Relaxed surfaces of Mg3PdCu (P213)

Miller indices refer to the conventional cell with roughly a = 6.9 Å. A slab's termination, or an adsorbate's site, needn't be the most stable one. Unless it was free, the lattice is the bulk crystal's, which may come from another functional.

A (221) slab (20 Cu, 60 Mg and 20 Pd atoms), relaxed in r2SCAN+rVV10 with the first 32 atoms held:
100
Lattice="9.8241 0 0 4.9121 14.7362 0 0 0 25.7438" pbc="T T F"
Mg 8.966 1.439 10.909
Mg 10.18 13.13 11.121
Cu 4.299 9.414 11.501
Mg 10.563 6.154 11.637
Pd 4.298 2.865 11.791
Mg 5.295 13.869 12.166
Mg 8.965 10.85 12.415
Mg 6.985 2.653 12.627
Pd 9.824 3.479 12.66
Cu 7.981 5.321 12.659
Mg 6.153 7.605 12.684
Mg 13.139 11.844 12.738
Pd 12.28 14.532 12.659
Mg 11.542 9.419 12.82
Cu 2.456 4.299 12.948
Mg 3.315 7.012 12.851
Mg 6.127 11.206 12.919
Pd 7.982 13.508 12.949
Cu 4.912 0.614 12.95
Mg 2.1 1.422 12.975
Mg 8.966 7.988 13.225
Mg 5.268 4.943 13.436
Cu 9.211 1.227 13.817
Mg 10.563 12.703 13.953
Pd 4.298 9.415 14.107
Mg 10.207 5.682 14.481
Mg 4.053 2.664 14.731
Mg 6.985 9.203 14.943
Pd 7.368 6.345 14.975
Pd 9.824 10.029 14.975
Cu 7.981 11.87 14.975
Mg 6.153 14.155 14.999
Mg 5.05 1.056 7.488
Mg 2.483 4.094 7.62
Pd 9.616 4.392 7.766
Mg 13.616 12.362 7.921
Mg 7.216 3.083 8.016
Mg 10.971 9.49 7.966
Mg 8.153 13.528 8.104
Cu 3.217 6.877 8.194
Mg 10.917 12.948 8.239
Pd 2.446 1.363 8.302
Pd 5.041 5.077 8.259
Mg 8.115 8.466 8.267
Mg 6.593 11.158 8.263
Pd 7.748 0.376 8.399
Cu 9.788 2.041 8.496
Cu 7.551 5.753 8.48
Mg 4.13 9.499 8.648
Mg 10.411 6.625 8.737
Mg 5.513 14.274 9.136
Cu 4.311 2.882 9.236
Pd 9.151 11.078 9.267
Mg 5.498 7.275 9.67
Mg 8.938 4.306 10.236
Mg 6.121 1.112 10.338
Pd 12.274 8.008 10.333
Mg 11.887 10.852 10.279
Mg 1.719 2.944 10.436
Mg 3.356 5.331 10.4
Pd 4.908 11.668 10.372
Cu 12.85 13.486 10.375
Mg 3.238 0.42 10.599
Mg 6.139 4.574 10.598
Cu 9.829 8.876 10.626
Pd 8.024 7 10.684
Mg 7.03 9.629 10.652
Cu 7.381 12.465 10.65
Mg 8.155 3.7 14.998
Mg 6.622 1.174 15.143
Cu 4.897 7.156 15.207
Cu 12.273 10.832 15.239
Mg 13.11 13.541 15.207
Mg 1.176 2.945 15.279
Pd 3.033 5.293 15.277
Mg 11.931 7.962 15.336
Mg 8.923 14.541 15.47
Mg 5.336 11.515 15.763
Cu 9.154 7.794 16.293
Pd 9.162 1.235 16.376
Mg 5.521 4.527 16.474
Mg 10.377 12.224 16.884
Pd 4.88 1.868 17.102
Mg 4.143 9.363 17.065
Cu 2.887 3.62 17.232
Pd 7.408 12.984 17.209
Cu 7.306 2.741 17.311
Mg 10.942 5.838 17.346
Mg 8.096 10.379 17.336
Cu 4.936 13.79 17.349
Mg 6.579 7.69 17.375
Pd 13.012 11.883 17.448
Mg 8.163 5.333 17.483
Mg 2.154 0.948 17.595
Mg 11.023 9.435 17.601
Mg 3.824 6.512 17.677
Mg 12.139 14.703 17.917
Cu 9.393 14.315 18.038
Mg 9.91 3.07 18.119
Mg 5.566 11.734 18.739

A (201) slab (16 Cu, 48 Mg and 16 Pd atoms), relaxed in r2SCAN+rVV10:
80
Lattice="6.9467 0 0 0 15.5333 0 0 0 26.4459" pbc="T T F"
Mg 2.546 1.405 7.119
Mg 6.772 10.252 7.238
Mg 4.988 13.15 7.348
Cu 2.007 14.287 7.509
Mg 6.529 0.114 7.635
Mg 1.192 6.361 7.952
Pd 2.886 3.967 8.172
Cu 4.767 2.197 8.373
Mg 3.71 9.262 8.35
Mg 0.209 3.52 8.527
Pd 0.372 12.594 8.466
Mg 4.456 6.27 8.573
Pd 3.955 15.316 8.751
Pd 6.43 8.28 9.022
Mg 2.964 12.331 9.192
Cu 1.262 10.193 9.343
Mg 5.529 10.892 9.863
Mg 2.374 2.044 9.959
Cu 5.596 13.763 9.994
Mg 1.378 14.748 10.024
Mg 6.177 1.159 10.337
Mg 2.219 7.663 10.297
Mg 4.771 3.873 10.394
Cu 2.11 4.926 10.358
Mg 6.563 6.121 10.69
Cu 4.814 8.323 11.066
Pd 3.096 10.244 11.095
Mg 0.829 12.215 11.202
Pd 0.371 3.368 11.509
Mg 3.83 15.436 11.541
Mg 0.311 9.401 11.728
Pd 3.867 6.054 11.916
Mg 4.242 12.548 12.041
Cu 1.255 0.997 12.279
Pd 6.491 14.563 12.273
Mg 3.029 3.215 12.57
Mg 1.363 5.526 13.034
Mg 5.523 1.621 13.119
Cu 5.576 4.478 13.071
Mg 2.57 8.26 13.088
Mg 2.05 13.912 13.327
Mg 6.043 7.273 13.358
Mg 4.837 10.007 13.412
Cu 2.103 11.056 13.375
Mg 6.503 12.319 13.876
Pd 3.018 0.971 14.173
Cu 4.728 14.536 14.166
Mg 0.769 2.985 14.405
Pd 0.394 9.479 14.53
Mg 3.784 6.132 14.718
Mg 0.357 0.097 14.905
Pd 3.845 12.165 14.937
Mg 4.302 3.318 15.243
Pd 6.57 5.289 15.351
Cu 1.34 7.21 15.38
Mg 3.09 9.413 15.756
Mg 5.693 7.87 16.149
Cu 5.583 10.608 16.088
Mg 1.298 11.66 16.052
Mg 2.703 14.374 16.108
Mg 4.852 0.785 16.422
Cu 2.123 1.77 16.452
Mg 5.848 13.489 16.487
Mg 2.056 4.641 16.583
Cu 4.736 5.34 17.103
Mg 6.437 3.202 17.254
Pd 2.956 7.254 17.424
Pd 0.482 0.218 17.695
Mg 0.982 9.263 17.873
Mg 3.682 12.013 17.919
Pd 3.845 2.939 17.98
Mg 0.237 6.271 18.096
Cu 1.294 13.336 18.073
Pd 6.359 11.566 18.274
Mg 4.666 9.172 18.494
Mg 3.056 15.419 18.811
Cu 5.48 1.247 18.937
Mg 1.515 2.383 19.098
Mg 3.298 5.282 19.207
Mg 6.02 14.129 19.327

A (111) slab (12 Cu, 36 Mg and 12 Pd atoms), relaxed in r2SCAN+rVV10 with the first 20 atoms held:
60
Lattice="9.8241 0 0 4.9121 8.508 0 0 0 25.7269" pbc="T T F"
Mg 1.717 0 11.171
Mg 8.965 1.487 11.171
Mg 4.053 7.021 11.171
Mg 6.127 1.693 11.752
Mg 3.315 2.356 11.752
Mg 5.295 4.46 11.752
Pd 7.982 3.899 12.408
Pd 12.28 4.963 12.408
Pd 9.21 8.153 12.408
Cu 9.824 5.672 12.91
Mg 10.563 2.852 13.154
Mg 7.012 6.442 13.154
Mg 11.897 7.722 13.154
Pd 0 0 13.41
Cu 2.456 0.71 13.911
Cu 7.981 1.772 13.911
Cu 4.299 6.026 13.911
Mg 5.268 1.197 14.556
Mg 3.315 3.347 14.556
Mg 6.153 3.964 14.556
Mg 4.099 1.279 7.302
Mg 6.667 2.911 7.302
Mg 3.97 4.319 7.302
Mg 10.996 4.488 7.726
Mg 8.212 5.249 7.726
Mg 10.264 7.279 7.726
Pd 9.161 2.601 8.525
Pd 12.816 6.633 8.525
Pd 7.496 7.782 8.525
Cu 0 0 9.019
Mg 7.177 0.694 8.992
Mg 1.925 1.945 8.992
Mg 5.634 5.868 8.992
Pd 4.912 2.836 9.443
Cu 4.378 0.368 9.94
Cu 7.317 3.607 9.94
Cu 3.042 4.533 9.94
Mg 10.213 4.029 10.573
Mg 8.207 6.156 10.573
Mg 11.052 6.83 10.573
Mg 8.912 4.207 15.173
Mg 11.549 5.614 15.173
Mg 9.012 7.195 15.173
Mg 10.351 1.636 15.735
Mg 6.066 7.234 15.735
Mg 13.056 8.146 15.735
Pd 3.113 1.036 16.392
Pd 7.371 2.178 16.392
Pd 4.253 5.294 16.392
Cu 4.912 2.836 16.717
Pd 9.824 5.672 17.248
Mg 5.39 0.102 17.538
Mg 2.305 3.79 17.538
Mg 7.041 4.617 17.538
Cu 9.486 3.132 17.668
Cu 12.193 6.649 17.668
Cu 7.793 7.235 17.668
Mg 1.518 0.911 18.498
Mg 8.276 0.859 18.498
Mg 4.942 6.738 18.498

A (310) slab (20 Cu, 60 Mg and 20 Pd atoms), relaxed in r2SCAN+rVV10:
100
Lattice="6.9467 0 0 0 21.9675 0 0 0 25.3058" pbc="T T F"
Mg 5.921 11.133 7.445
Cu 1.194 21.75 7.529
Mg 0.375 5.982 7.729
Mg 5.025 3.17 7.753
Mg 6.603 16.179 7.899
Mg 5.487 21.784 7.919
Cu 5.758 8.392 8.144
Mg 2.014 12.099 8.243
Mg 3.931 14.452 8.181
Mg 2.582 17.297 8.314
Pd 0.415 2.052 8.448
Mg 4.175 6.021 8.41
Pd 6.582 13.521 8.381
Mg 0.538 19.321 8.384
Cu 2.09 4 8.609
Mg 1.536 8.691 8.602
Pd 3.105 20.423 8.584
Pd 3.848 10.019 8.651
Mg 3.043 1.301 8.812
Cu 1.514 14.957 9.386
Cu 4.74 12.234 9.59
Mg 4.921 18.449 9.671
Mg 6.41 4.432 9.919
Mg 0.771 21.723 10.007
Cu 5.546 1.706 10.202
Pd 6.483 7.15 10.208
Mg 6.301 10.003 10.233
Pd 0.489 17.262 10.278
Pd 3.826 3.608 10.446
Mg 2.023 5.946 10.429
Mg 5.621 15.027 10.407
Mg 3.881 8.155 10.481
Cu 2.222 19.191 10.64
Mg 4.371 21.221 10.742
Mg 2.569 10.807 10.821
Mg 0.425 12.698 10.831
Mg 1.354 2.414 10.942
Pd 3.122 13.687 10.903
Mg 3.203 16.542 11.112
Cu 4.735 5.776 11.617
Cu 1.277 8.48 11.622
Mg 6.579 19.686 11.756
Mg 0.977 15.108 12.229
Cu 5.703 17.063 12.233
Pd 6.5 0.509 12.311
Mg 4.913 11.799 12.289
Mg 3.783 1.595 12.475
Mg 6.052 3.346 12.524
Pd 3.957 18.972 12.545
Mg 2.118 21.166 12.612
Mg 5.591 8.49 12.693
Mg 2.578 4.342 12.782
Mg 0.31 6.093 12.831
Pd 0.484 10.684 12.761
Pd 3.026 7.179 12.995
Mg 1.439 17.857 13.017
Cu 2.229 12.593 13.072
Mg 4.45 14.548 13.077
Mg 3.106 9.971 13.55
Cu 1.261 1.913 13.689
Cu 4.751 21.176 13.684
Mg 6.676 13.114 14.194
Mg 4.827 5.275 14.364
Pd 6.596 15.969 14.403
Mg 3.898 16.958 14.474
Mg 6.042 18.849 14.485
Mg 0.897 8.436 14.564
Cu 5.696 10.465 14.665
Mg 0.408 21.501 14.825
Mg 5.496 1.743 14.877
Pd 0.353 4.081 14.86
Mg 2.148 14.629 14.899
Pd 3.962 12.394 15.028
Pd 3.01 0.539 15.098
Cu 2.073 5.983 15.104
Mg 2.828 19.653 15.073
Mg 4.244 7.933 15.299
Mg 2.936 3.257 15.387
Mg 1.448 11.207 15.635
Cu 1.266 17.422 15.716
Cu 4.988 14.699 15.92
Mg 6.517 6.387 16.494
Cu 5.563 3.689 16.697
Pd 6.578 9.233 16.722
Pd 0.375 19.637 16.655
Mg 5.009 20.965 16.704
Mg 0.701 1.667 16.896
Pd 3.889 5.637 16.858
Mg 4.011 10.335 16.922
Pd 3.109 16.135 16.925
Mg 6.056 12.359 16.991
Mg 0.458 15.204 17.125
Mg 5.488 17.557 17.063
Cu 2.285 21.264 17.162
Mg 2.013 7.872 17.387
Mg 3.129 13.477 17.407
Mg 3.848 1.707 17.577
Mg 1.552 4.519 17.553
Cu 4.667 7.906 17.777
Mg 2.448 18.523 17.861

A (221) slab (20 Cu, 60 Mg and 20 Pd atoms), relaxed in r2SCAN+rVV10 with the first 31 atoms held:
100
Lattice="9.8241 0 0 4.9121 14.7362 0 0 0 25.7623" pbc="T T F"
Cu 4.912 0.614 10.789
Mg 2.1 1.422 10.814
Cu 2.456 4.299 10.787
Pd 7.982 13.508 10.787
Mg 8.966 7.988 11.063
Mg 5.268 4.943 11.275
Cu 9.211 1.227 11.656
Mg 10.563 12.703 11.791
Pd 4.298 9.415 11.945
Mg 10.207 5.682 12.32
Mg 4.053 2.664 12.569
Pd 7.368 6.345 12.814
Mg 6.985 9.203 12.781
Pd 9.824 10.029 12.814
Cu 7.981 11.87 12.813
Mg 6.153 14.155 12.838
Mg 8.227 3.657 12.892
Mg 6.629 1.233 12.974
Mg 13.139 13.562 13.005
Mg 1.215 3.019 13.073
Pd 3.07 5.321 13.103
Cu 4.912 7.164 13.104
Mg 11.924 7.972 13.129
Cu 12.28 10.849 13.102
Mg 8.966 14.538 13.379
Mg 5.268 11.493 13.591
Cu 9.211 7.777 13.971
Mg 5.651 4.516 14.107
Pd 9.21 1.228 14.261
Mg 10.207 12.231 14.635
Mg 4.053 9.213 14.885
Mg 5.623 13.669 7.006
Mg 5.032 7.606 7.652
Mg 12.244 10.653 7.763
Pd 9.538 10.985 7.839
Mg 6.08 1.27 8.139
Mg 8.71 4.18 8.088
Mg 7.168 9.677 8.113
Mg 3.234 5.329 8.277
Cu 13.059 13.479 8.288
Mg 3.212 0.283 8.416
Mg 1.692 2.946 8.399
Mg 6.005 4.76 8.406
Pd 12.239 7.902 8.45
Pd 4.978 11.569 8.385
Cu 7.473 12.372 8.528
Pd 7.744 6.948 8.56
Cu 9.764 8.651 8.64
Mg 9.064 1.302 8.781
Mg 10.408 13.154 8.886
Mg 10.412 6.113 9.28
Pd 4.242 2.866 9.446
Cu 4.252 9.4 9.407
Mg 5.396 13.804 9.975
Mg 8.929 10.869 10.339
Mg 6.979 2.654 10.435
Pd 9.824 3.476 10.521
Cu 7.941 5.304 10.527
Mg 6.116 7.675 10.491
Mg 13.132 11.852 10.548
Pd 12.284 14.533 10.479
Mg 11.525 9.479 10.604
Mg 6.13 11.107 10.739
Mg 3.234 6.969 10.752
Mg 2.083 0.996 15.109
Pd 4.905 1.771 15.149
Cu 3.108 3.636 15.053
Pd 7.383 12.913 15.128
Mg 11.065 6.075 15.161
Mg 8.156 10.258 15.153
Mg 8.227 5.341 15.348
Mg 6.649 7.725 15.295
Cu 7.35 2.625 15.374
Mg 10.997 9.507 15.432
Pd 12.859 11.854 15.43
Cu 4.902 13.705 15.358
Mg 11.945 14.513 15.499
Mg 4.033 6.372 15.589
Mg 10.335 3.353 16.011
Cu 9.159 14.313 16.471
Pd 9.201 7.747 16.563
Mg 5.528 11.1 16.627
Mg 5.449 4.021 17.023
Mg 9.056 1.222 17.24
Pd 2.564 4.877 17.225
Pd 4.907 8.451 17.244
Cu 12.721 10.199 17.389
Mg 3.128 2.227 17.494
Pd 8.043 3.758 17.519
Cu 9.906 5.524 17.5
Cu 7.336 9.297 17.463
Mg 10.945 12.383 17.507
Mg 6.572 14.234 17.528
Mg 12.033 7.552 17.722
Mg 8.169 11.881 17.654
Mg 6.081 1.226 17.766
Mg 13.643 13.095 17.836
Mg 7.243 6.535 18.056
Cu 4.538 6.159 18.151
Mg 9.918 9.619 18.289

A (211) slab (16 Cu, 48 Mg and 16 Pd atoms), relaxed in r2SCAN+rVV10 with the first 31 atoms held:
80
Lattice="9.8241 0 0 0 12.0321 0 0 0 25.3859" pbc="T T F"
Mg 6.629 0.496 10.798
Cu 2.456 4.263 10.782
Mg 0.739 6.534 10.782
Pd 2.456 8.774 10.782
Cu 7.981 5.264 11.136
Mg 4.053 1.898 11.293
Cu 0 9.274 11.492
Mg 5.268 4.507 11.553
Pd 9.21 11.781 11.845
Mg 1.215 1.898 11.91
Mg 7.012 9.919 11.979
Mg 8.227 2.523 12.131
Mg 3.315 6.534 12.269
Mg 2.073 11.126 12.406
Mg 6.153 7.115 12.475
Cu 4.299 9.274 12.554
Mg 0.383 4.507 12.832
Pd 4.912 11.781 12.909
Mg 8.966 7.115 13.138
Pd 3.07 3.76 13.263
Cu 7.368 0.252 13.618
Mg 5.651 2.523 13.618
Pd 7.368 4.763 13.618
Mg 1.717 8.517 13.634
Cu 3.069 1.253 13.972
Mg 8.965 9.919 14.129
Cu 4.912 5.264 14.328
Mg 0.356 0.496 14.389
Pd 4.298 7.771 14.681
Mg 6.127 9.919 14.746
Mg 2.1 5.909 14.815
Mg 0.086 11.825 7.278
Mg 9.161 2.684 7.585
Pd 5.048 7.974 7.556
Mg 5.523 10.717 7.615
Pd 2.892 11.755 7.915
Mg 1.738 4.619 8.134
Cu 7.488 8.14 8.066
Pd 7.361 0.647 8.16
Cu 3.152 9.352 8.424
Mg 8.827 5.777 8.509
Mg 0.528 8.453 8.527
Cu 4.868 1.225 8.763
Mg 6.004 5.877 8.87
Mg 2.109 1.916 8.979
Pd 4.263 3.78 9.135
Mg 3.26 6.72 9.165
Mg 8.159 10.399 9.349
Mg 6.899 3.091 9.361
Cu 9.24 1.194 9.778
Mg 1.193 11.079 9.786
Mg 5.371 8.55 10.01
Pd 9.807 3.721 10.057
Mg 4.08 11.121 10.311
Pd 8.003 7.759 10.492
Mg 8.19 2.469 15.106
Mg 3.236 10.577 15.071
Mg 1.225 3.127 15.319
Cu 9.229 5.338 15.3
Mg 6.903 7.078 15.251
Mg 5.42 0.54 15.634
Pd 0.018 7.825 15.766
Mg 3.984 3.144 16.019
Pd 8.026 11.71 16.043
Mg 6.667 4.418 16.427
Pd 2.508 0.828 16.478
Cu 2.475 8.245 16.499
Cu 7.825 9.183 16.674
Mg 0.542 10.419 16.805
Cu 9.819 1.254 16.897
Mg 4.186 6.02 16.875
Mg 5.156 8.662 17.246
Pd 9.212 3.811 17.332
Mg 1.19 5.855 17.535
Mg 8.237 6.663 17.736
Cu 4.667 1.257 17.943
Mg 7.392 1.869 17.921
Mg 3.39 10.957 18.073
Mg 6.494 11.087 18.121
Mg 1.736 2.669 18.248

A (311) slab (20 Cu, 60 Mg and 20 Pd atoms), relaxed in r2SCAN+rVV10 with the first 33 atoms held:
100
Lattice="9.8241 0 0 4.9121 16.2915 0 0 0 24.5088" pbc="T T F"
Mg 10.563 14.086 10.436
Cu 4.299 4.628 10.563
Cu 7.981 12.774 10.563
Mg 2.073 6.477 10.739
Mg 11.039 9.325 10.739
Pd 7.368 0 10.825
Mg 8.966 2.4 10.762
Mg 5.268 11.956 10.841
Mg 8.227 9.902 11.065
Pd 4.912 7.035 11.349
Mg 1.717 3.695 11.494
Cu 4.912 0.37 11.612
Mg 13.139 13.827 11.9
Cu 7.368 7.407 12.135
Mg 10.207 11.733 12.101
Mg 2.1 0.92 12.204
Mg 8.965 4.989 12.226
Mg 6.153 14.364 12.203
Pd 4.298 2.777 12.396
Pd 12.894 10.923 12.396
Mg 5.651 9.643 12.53
Cu 9.211 0.185 12.657
Cu 3.069 8.331 12.657
Mg 6.985 2.034 12.834
Mg 6.127 4.882 12.833
Mg 10.18 7.513 12.936
Pd 7.368 11.849 12.92
Mg 8.966 14.248 12.856
Mg 3.315 5.459 13.16
Pd 9.824 2.592 13.444
Mg 11.542 15.543 13.589
Cu 4.912 12.218 13.706
Mg 8.227 9.384 13.994
Pd 5.013 16.151 7.52
Mg 11.514 12.493 7.591
Mg 8.065 6.113 7.669
Mg 5.031 3.88 7.911
Cu 4.915 9.311 7.87
Mg 11.935 9.642 7.897
Mg 10.358 2.605 7.988
Mg 10.928 6.735 8.027
Mg 8.816 13.714 8.113
Cu 7.452 16.104 8.057
Mg 7.132 10.962 8.356
Pd 4.222 11.679 8.402
Mg 5.942 13.768 8.363
Pd 7.715 3.571 8.455
Mg 5.396 0.08 8.553
Cu 8.015 1.075 8.607
Mg 4.174 6.725 8.572
Cu 9.251 8.941 8.564
Pd 2.437 4.496 8.842
Mg 13.023 14.597 8.791
Pd 9.781 11.369 9.246
Mg 6.671 8.161 9.46
Mg 3.189 1.92 9.609
Cu 9.755 4.745 9.556
Mg 5.346 16.206 10.016
Mg 6.878 5.371 10.137
Cu 12.218 11.873 10.122
Mg 6.051 2.451 10.219
Mg 3.989 9.357 10.215
Pd 9.203 7.147 10.343
Pd 7.999 15.351 10.382
Cu 2.45 3.03 14.212
Mg 5.376 7.347 14.192
Mg 4.111 0.558 14.302
Mg 11.075 9.903 14.334
Mg 12.016 12.742 14.318
Pd 7.962 6.426 14.445
Pd 14.126 14.697 14.446
Mg 10.544 5.112 14.596
Cu 7.949 3.875 14.653
Cu 9.259 12.081 14.675
Mg 1.197 0.543 14.821
Mg 6.878 13.88 14.945
Pd 2.463 7.384 15
Mg 3.988 9.874 15.123
Mg 5.221 3.061 15.152
Mg 8.157 1.047 15.384
Pd 9.85 14.455 15.539
Cu 9.774 7.746 15.612
Mg 6.69 11.047 15.611
Cu 12.296 14.692 16.256
Pd 3.107 1.923 16.382
Mg 3.054 4.975 16.365
Pd 9.218 10.21 16.419
Mg 4.329 12.711 16.423
Mg 6.143 5.433 16.462
Mg 10.28 2.799 16.557
Cu 4.437 7.474 16.572
Mg 7.269 8.226 16.636
Cu 7.832 15.685 16.587
Mg 5.541 0.474 16.942
Pd 7.403 3.057 16.918
Mg 11.11 12.11 16.941
Mg 8.969 5.486 16.99
Mg 11.534 8.818 17.144
Mg 5.072 15.523 17.117
Mg 8.314 12.97 17.257

A (111) slab (12 Cu, 36 Mg and 12 Pd atoms), relaxed in r2SCAN+rVV10 with the first 20 atoms held:
60
Lattice="9.8241 0 0 4.9121 8.508 0 0 0 25.771" pbc="T T F"
Mg 11.039 4.529 11.171
Mg 8.227 5.192 11.171
Mg 10.207 7.296 11.171
Pd 9.21 2.481 11.826
Pd 12.894 6.735 11.826
Pd 7.368 7.799 11.826
Cu 0 0 12.329
Mg 7.012 0.771 12.573
Mg 2.073 2.05 12.573
Mg 5.651 5.688 12.573
Pd 4.912 2.836 12.829
Cu 4.299 0.354 13.33
Cu 7.368 3.546 13.33
Cu 3.069 4.608 13.33
Mg 10.18 4.033 13.975
Mg 8.227 6.183 13.975
Mg 11.066 6.8 13.975
Mg 1.717 0 14.6
Mg 8.965 1.487 14.6
Mg 4.053 7.021 14.6
Mg 9.875 1.816 7.277
Mg 6.459 7.556 7.277
Mg 13.138 7.644 7.277
Pd 2.812 1.3 8.089
Pd 7.292 1.786 8.089
Mg 12.012 3.957 8.117
Mg 7.245 4.635 8.117
Pd 4.632 5.423 8.089
Mg 10.216 8.425 8.117
Cu 4.912 2.836 8.428
Pd 9.824 5.672 9.018
Cu 9.138 3.224 9.371
Cu 12.287 6.302 9.371
Cu 8.047 7.49 9.371
Mg 8.132 0.363 10.02
Mg 1.16 1.285 10.02
Mg 5.444 6.861 10.02
Mg 4.087 1.318 10.573
Mg 6.639 2.88 10.573
Mg 4.01 4.31 10.573
Mg 6.101 1.648 15.155
Mg 3.288 2.4 15.155
Mg 5.346 4.46 15.155
Pd 7.989 3.934 15.83
Pd 12.247 4.951 15.83
Pd 9.237 8.13 15.83
Cu 9.824 5.672 16.267
Pd 0 0 16.667
Mg 10.542 2.697 16.729
Mg 6.889 6.538 16.729
Mg 12.042 7.781 16.729
Cu 2.531 0.753 17.231
Cu 7.907 1.815 17.231
Cu 4.299 5.94 17.231
Mg 5.326 1.232 17.996
Mg 3.316 3.28 17.996
Mg 6.095 3.997 17.996
Mg 8.881 4.232 18.479
Mg 11.543 5.575 18.479
Mg 9.048 7.209 18.479

A (110) slab (12 Cu, 36 Mg and 12 Pd atoms), relaxed in r2SCAN+rVV10:
60
Lattice="6.9467 0 0 0 9.8241 0 0 0 29.0295" pbc="T T F"
Mg 6.768 3.039 7.25
Mg 4.353 8.709 7.725
Mg 3.72 1.906 8.018
Mg 4.985 5.558 8.093
Pd 6.328 0.688 8.478
Cu 2.155 6.782 8.538
Mg 1.937 9.571 9.022
Pd 0.441 4.922 9.107
Mg 6.633 7.736 9.122
Cu 1.268 2.403 9.23
Mg 3.016 4.46 9.81
Mg 5.549 2.858 9.968
Pd 3.959 7.335 10.155
Cu 4.73 9.821 10.3
Pd 3.081 1.86 10.892
Cu 5.61 5.498 10.892
Mg 0.325 0.852 11.233
Mg 1.395 6.485 11.201
Mg 0.856 3.696 11.633
Mg 2.609 9.083 11.939
Mg 6.072 8.092 12.016
Mg 4.289 3.684 12.534
Mg 3.818 6.518 12.894
Mg 4.848 0.858 12.971
Cu 2.137 1.835 13.308
Pd 6.499 5.53 13.323
Cu 1.3 7.37 13.863
Pd 0.395 9.81 13.869
Mg 6.537 2.872 14.195
Mg 2.072 4.545 14.184
Mg 5.545 7.735 14.845
Mg 3.064 9.408 14.834
Pd 3.868 2.47 15.16
Cu 4.773 4.91 15.167
Cu 5.61 0.621 15.721
Pd 3.026 6.75 15.707
Mg 1.375 1.598 16.059
Mg 0.345 5.762 16.136
Mg 0.816 8.596 16.495
Mg 2.599 4.188 17.014
Mg 6.082 3.197 17.09
Mg 4.329 8.584 17.396
Mg 3.798 1.604 17.796
Mg 4.869 5.795 17.828
Pd 6.555 0.596 18.138
Cu 2.137 6.782 18.137
Cu 1.256 2.459 18.729
Pd 0.485 4.945 18.874
Mg 2.076 9.422 19.062
Mg 6.49 7.82 19.219
Cu 4.741 0.053 19.8
Mg 3.16 4.544 19.908
Pd 3.914 7.358 19.922
Mg 5.411 2.709 20.008
Cu 5.628 5.499 20.492
Pd 2.855 1.768 20.552
Mg 1.511 6.722 20.937
Mg 0.247 0.55 21.011
Mg 0.88 3.571 21.305
Mg 3.295 9.241 21.779

A (311) slab (20 Cu, 60 Mg and 20 Pd atoms), relaxed in r2SCAN+rVV10 with the first 39 atoms held:
100
Lattice="9.8241 0 0 4.9121 16.2915 0 0 0 25.0555" pbc="T T F"
Cu 4.299 4.628 10.563
Cu 7.981 12.774 10.563
Mg 2.073 6.477 10.739
Mg 11.039 9.325 10.739
Pd 7.368 0 10.825
Mg 8.966 2.4 10.762
Mg 5.268 11.956 10.841
Mg 8.227 9.902 11.065
Pd 4.912 7.035 11.349
Mg 1.717 3.695 11.494
Cu 4.912 0.37 11.612
Mg 13.139 13.827 11.9
Cu 7.368 7.407 12.135
Mg 10.207 11.733 12.101
Mg 2.1 0.92 12.204
Mg 8.965 4.989 12.226
Mg 6.153 14.364 12.203
Pd 4.298 2.777 12.396
Pd 12.894 10.923 12.396
Mg 5.651 9.643 12.53
Cu 9.211 0.185 12.657
Cu 3.069 8.331 12.657
Mg 6.985 2.034 12.834
Mg 6.127 4.882 12.833
Mg 10.18 7.513 12.936
Pd 7.368 11.849 12.92
Mg 8.966 14.248 12.856
Mg 3.315 5.459 13.16
Pd 9.824 2.592 13.444
Mg 11.542 15.543 13.589
Cu 4.912 12.218 13.706
Mg 8.227 9.384 13.994
Cu 2.456 2.964 14.229
Mg 5.295 7.29 14.196
Mg 4.053 0.546 14.321
Mg 11.066 9.921 14.298
Mg 11.924 12.768 14.298
Pd 7.982 6.48 14.491
Pd 14.122 14.625 14.491
Pd 5.013 16.148 7.522
Mg 11.488 12.593 7.588
Mg 8.11 6.134 7.709
Mg 5.03 3.818 7.894
Mg 11.738 9.759 7.918
Mg 10.365 2.589 7.991
Mg 10.96 6.793 8.049
Mg 8.796 13.745 8.098
Cu 7.452 16.142 8.053
Mg 7.098 11.001 8.437
Pd 4.193 11.76 8.434
Mg 5.958 13.796 8.419
Mg 5.398 0.105 8.505
Pd 7.724 3.569 8.457
Cu 8.014 1.075 8.603
Mg 4.188 6.611 8.65
Cu 9.147 8.945 8.577
Pd 2.432 4.483 8.841
Mg 13.042 14.606 8.81
Pd 9.761 11.387 9.223
Mg 6.672 8.152 9.501
Mg 3.197 1.919 9.624
Cu 9.764 4.75 9.554
Mg 4.025 9.395 10.044
Mg 5.348 16.224 10.025
Mg 6.876 5.364 10.134
Cu 12.183 11.866 10.125
Mg 6.056 2.443 10.219
Pd 9.217 7.145 10.361
Mg 10.541 14.136 10.411
Pd 7.987 15.354 10.378
Cu 7.961 3.901 14.646
Mg 10.56 5.103 14.604
Cu 9.242 12.091 14.679
Mg 1.15 0.51 14.808
Mg 6.883 13.875 14.946
Mg 5.206 3.09 15.007
Pd 2.476 7.379 15.01
Mg 3.979 9.879 15.084
Mg 8.137 1.053 15.405
Pd 9.832 14.473 15.548
Cu 9.802 7.773 15.629
Mg 6.681 11.048 15.616
Cu 12.271 14.699 16.264
Pd 3.104 1.93 16.442
Mg 3.063 4.988 16.426
Pd 9.213 10.225 16.418
Mg 4.283 12.674 16.416
Mg 6.123 5.453 16.486
Mg 10.302 2.786 16.568
Cu 4.446 7.558 16.588
Mg 7.273 8.239 16.625
Cu 7.794 15.695 16.597
Pd 7.413 3.097 16.937
Mg 11.084 12.134 16.948
Mg 5.505 0.498 16.987
Mg 8.975 5.478 16.984
Mg 11.565 8.875 17.13
Mg 5.066 15.479 17.123
Mg 8.296 12.994 17.271
Cu 4.949 3.265 17.493
